Relaxed structures from a DFT study of a single Ir adatom at an A step (with a square microfacet), with Sn in every second site of its edge, of Ir(111)

They can include metastable forms and reference structures, such as a clean host or a free molecule. Learned potentials proposed many of the starting structures, and made any amorphous part.

A clean slab (Ir78Sn2), relaxed in r2SCAN+rVV10 with the first 40 atoms held:
80
Lattice="10.8442 0 0 0 11.1779 0 0 0 24.3" pbc="T T F"
Ir 0 1.315 2
Ir 2.711 1.315 2
Ir 5.422 1.315 2
Ir 8.133 1.315 2
Ir 1.356 10.192 2.465
Ir 4.067 10.192 2.465
Ir 6.778 10.192 2.465
Ir 9.489 10.192 2.465
Ir 0 7.89 2.93
Ir 2.711 7.89 2.93
Ir 5.422 7.89 2.93
Ir 8.133 7.89 2.93
Ir 1.356 5.589 3.395
Ir 4.067 5.589 3.395
Ir 6.778 5.589 3.395
Ir 9.489 5.589 3.395
Ir 0 3.288 3.86
Ir 2.711 3.288 3.86
Ir 5.422 3.288 3.86
Ir 8.133 3.288 3.86
Ir 1.356 0.986 4.325
Ir 4.067 0.986 4.325
Ir 6.778 0.986 4.325
Ir 9.489 0.986 4.325
Ir 0 9.863 4.79
Ir 2.711 9.863 4.79
Ir 5.422 9.863 4.79
Ir 8.133 9.863 4.79
Ir 1.356 7.562 5.255
Ir 4.067 7.562 5.255
Ir 6.778 7.562 5.255
Ir 9.489 7.562 5.255
Ir 0 5.26 5.719
Ir 2.711 5.26 5.719
Ir 5.422 5.26 5.719
Ir 8.133 5.26 5.719
Ir 1.356 2.959 6.184
Ir 4.067 2.959 6.184
Ir 6.778 2.959 6.184
Ir 9.489 2.959 6.184
Ir 0 0.669 6.64
Ir 2.711 0.669 6.64
Ir 5.422 0.669 6.64
Ir 8.133 0.669 6.64
Ir 4.067 9.544 7.064
Ir 9.489 9.544 7.064
Ir 1.356 9.553 7.066
Ir 6.778 9.553 7.066
Ir 2.713 7.262 7.55
Ir 5.421 7.262 7.55
Ir 8.135 7.262 7.55
Ir 10.843 7.262 7.55
Ir 1.356 4.941 7.989
Ir 4.067 4.948 8.004
Ir 6.778 4.941 7.989
Ir 9.489 4.948 8.004
Ir -0.001 2.618 8.479
Ir 2.712 2.618 8.479
Ir 5.421 2.618 8.479
Ir 8.134 2.618 8.479
Ir 1.356 0.316 9.035
Ir 4.067 0.302 8.971
Ir 6.778 0.316 9.035
Ir 9.489 0.302 8.971
Ir 0.012 9.22 9.354
Ir 2.699 9.22 9.354
Ir 5.434 9.22 9.354
Ir 8.121 9.22 9.354
Ir 1.356 6.92 9.827
Ir 4.067 6.924 9.836
Ir 6.778 6.92 9.827
Ir 9.489 6.924 9.836
Ir 0.013 4.696 10.266
Ir 2.698 4.696 10.266
Ir 5.436 4.696 10.266
Ir 8.12 4.696 10.266
Ir 1.356 2.439 10.721
Ir 6.778 2.439 10.721
Sn 4.067 2.24 11.047
Sn 9.489 2.24 11.047

A clean slab (Ir78Sn2), relaxed in PBEsol with the first 40 atoms held:
80
Lattice="10.834 0 0 0 11.1674 0 0 0 24.2772" pbc="T T F"
Ir 0 1.314 1.998
Ir 2.708 1.314 1.998
Ir 5.417 1.314 1.998
Ir 8.125 1.314 1.998
Ir 1.354 10.182 2.463
Ir 4.063 10.182 2.463
Ir 6.771 10.182 2.463
Ir 9.48 10.182 2.463
Ir 0 7.883 2.927
Ir 2.708 7.883 2.927
Ir 5.417 7.883 2.927
Ir 8.125 7.883 2.927
Ir 1.354 5.584 3.392
Ir 4.063 5.584 3.392
Ir 6.771 5.584 3.392
Ir 9.48 5.584 3.392
Ir 0 3.284 3.856
Ir 2.708 3.284 3.856
Ir 5.417 3.284 3.856
Ir 8.125 3.284 3.856
Ir 1.354 0.985 4.321
Ir 4.063 0.985 4.321
Ir 6.771 0.985 4.321
Ir 9.48 0.985 4.321
Ir 0 9.854 4.785
Ir 2.708 9.854 4.785
Ir 5.417 9.854 4.785
Ir 8.125 9.854 4.785
Ir 1.354 7.554 5.25
Ir 4.063 7.554 5.25
Ir 6.771 7.554 5.25
Ir 9.48 7.554 5.25
Ir 0 5.255 5.714
Ir 2.708 5.255 5.714
Ir 5.417 5.255 5.714
Ir 8.125 5.255 5.714
Ir 1.354 2.956 6.179
Ir 4.063 2.956 6.179
Ir 6.771 2.956 6.179
Ir 9.48 2.956 6.179
Ir 0.001 0.667 6.633
Ir 2.708 0.667 6.633
Ir 5.418 0.667 6.633
Ir 8.125 0.667 6.633
Ir 1.354 9.543 7.062
Ir 4.063 9.534 7.062
Ir 6.771 9.543 7.062
Ir 9.48 9.534 7.062
Ir -0.001 7.252 7.541
Ir 2.709 7.252 7.541
Ir 5.416 7.252 7.541
Ir 8.126 7.252 7.541
Ir 1.354 4.935 7.982
Ir 4.063 4.941 7.998
Ir 6.771 4.935 7.982
Ir 9.48 4.941 7.998
Ir 2.71 2.616 8.469
Ir 5.416 2.616 8.469
Ir 8.127 2.616 8.469
Ir 10.833 2.616 8.469
Ir 1.354 0.317 9.021
Ir 4.063 0.301 8.957
Ir 6.771 0.317 9.021
Ir 9.48 0.301 8.957
Ir 0.012 9.208 9.345
Ir 2.697 9.208 9.345
Ir 5.429 9.208 9.345
Ir 8.114 9.208 9.345
Ir 1.354 6.915 9.816
Ir 4.063 6.918 9.824
Ir 6.771 6.915 9.816
Ir 9.48 6.918 9.824
Ir 0.014 4.692 10.255
Ir 2.695 4.692 10.255
Ir 5.431 4.692 10.255
Ir 8.112 4.692 10.255
Ir 1.354 2.44 10.708
Ir 6.771 2.44 10.708
Sn 4.063 2.239 11.042
Sn 9.48 2.239 11.042

A clean slab (Ir78Sn2), relaxed in RPBE with the first 40 atoms held:
80
Lattice="10.9924 0 0 0 11.3307 0 0 0 24.6322" pbc="T T F"
Ir 0 1.333 2.027
Ir 2.748 1.333 2.027
Ir 5.496 1.333 2.027
Ir 8.244 1.333 2.027
Ir 1.374 10.331 2.499
Ir 4.122 10.331 2.499
Ir 6.87 10.331 2.499
Ir 9.618 10.331 2.499
Ir 0 7.998 2.97
Ir 2.748 7.998 2.97
Ir 5.496 7.998 2.97
Ir 8.244 7.998 2.97
Ir 1.374 5.665 3.441
Ir 4.122 5.665 3.441
Ir 6.87 5.665 3.441
Ir 9.618 5.665 3.441
Ir 0 3.333 3.913
Ir 2.748 3.333 3.913
Ir 5.496 3.333 3.913
Ir 8.244 3.333 3.913
Ir 1.374 1 4.384
Ir 4.122 1 4.384
Ir 6.87 1 4.384
Ir 9.618 1 4.384
Ir 0 9.998 4.855
Ir 2.748 9.998 4.855
Ir 5.496 9.998 4.855
Ir 8.244 9.998 4.855
Ir 1.374 7.665 5.326
Ir 4.122 7.665 5.326
Ir 6.87 7.665 5.326
Ir 9.618 7.665 5.326
Ir 0 5.332 5.798
Ir 2.748 5.332 5.798
Ir 5.496 5.332 5.798
Ir 8.244 5.332 5.798
Ir 1.374 2.999 6.269
Ir 4.122 2.999 6.269
Ir 6.87 2.999 6.269
Ir 9.618 2.999 6.269
Ir 0 0.678 6.726
Ir 2.748 0.678 6.726
Ir 5.497 0.678 6.726
Ir 8.244 0.678 6.726
Ir 1.374 9.683 7.159
Ir 4.122 9.674 7.158
Ir 6.87 9.683 7.159
Ir 9.618 9.674 7.158
Ir 2.749 7.359 7.648
Ir 5.495 7.359 7.648
Ir 8.246 7.359 7.648
Ir 10.991 7.359 7.648
Ir 1.374 5.006 8.094
Ir 4.122 5.012 8.111
Ir 6.87 5.006 8.094
Ir 9.618 5.012 8.111
Ir 2.75 2.651 8.594
Ir 5.494 2.651 8.594
Ir 8.246 2.651 8.594
Ir 10.991 2.651 8.594
Ir 4.122 0.304 9.085
Ir 9.618 0.304 9.085
Ir 1.374 0.32 9.152
Ir 6.87 0.32 9.152
Ir 0.013 9.345 9.477
Ir 2.736 9.345 9.477
Ir 5.509 9.345 9.477
Ir 8.232 9.345 9.477
Ir 1.374 7.018 9.957
Ir 4.122 7.019 9.965
Ir 6.87 7.018 9.957
Ir 9.618 7.019 9.965
Ir 0.015 4.766 10.403
Ir 2.733 4.766 10.403
Ir 5.511 4.766 10.403
Ir 8.23 4.766 10.403
Ir 1.374 2.484 10.866
Ir 6.87 2.484 10.866
Sn 4.122 2.267 11.231
Sn 9.618 2.267 11.231
